Monoclinic La2Pd5PtSi from first principles

This crystal was built from Y2Pt6Si (R-3m; itself a constructed crystal) by replacing 83.3% of the Pt by Pd in an ordered pattern, then replacing Y by La.

We optimised the atoms and lattice with plane-wave r2SCAN in VASP, keeping the symmetry. For comparison we relaxed it with PBEsol (VASP).

Computing times, on virtual CPUs of a shared Intel Xeon server
Method | k-points | One run
r2SCAN (VASP) | 7×7×7 | 3.2 min on 12 CPUs
PBEsol (VASP) | 7×7×7 | 93 s on 12 CPUs
OFR2 (VASP) | 7×7×7 | 3.4 min on 6 CPUs
One run is the wall time to compute the 9-atom cell from scratch, at fixed geometry with those k-points, plus any analysis of its bands, orbitals and charges, which differs between methods.

The density of states is a broadened average over interpolated bands, and can be 20% or more from the value at the Fermi level itself.

data_La2Pd5PtSi
_symmetry_space_group_name_H-M 'Cm'
_symmetry_Int_Tables_number 8
_cell_length_a 10.037
_cell_length_b 5.818
_cell_length_c 6.649
_cell_angle_alpha 90
_cell_angle_beta 119.8
_cell_angle_gamma 90
loop_
_atom_site_label
_atom_site_fract_x
_atom_site_fract_y
_atom_site_fract_z
Si1 0.9944 0 0.9972
La1 0.7358 0 0.1997
La2 0.2682 0 0.803
Pd1 0.0191 0.2548 0.3041
Pd2 0.4832 0.2456 0.6959
Pd3 0.2677 0 0.2956
Pt1 0.7293 0 0.7045

Property | Method and value
Formation energy (eV/atom) | r2SCAN gives −0.961, PBEsol gives −0.910
Volume per atom (Å³) | r2SCAN gives 18.72, PBEsol gives 18.14
Density of states at E_F (states/eV per atom) | r2SCAN gives 0.37, PBEsol gives 0.37

It has no band gap in r2SCAN. The machine-learned potential SevenNet-l3i5 has no result, as it relaxes the parent to another structure.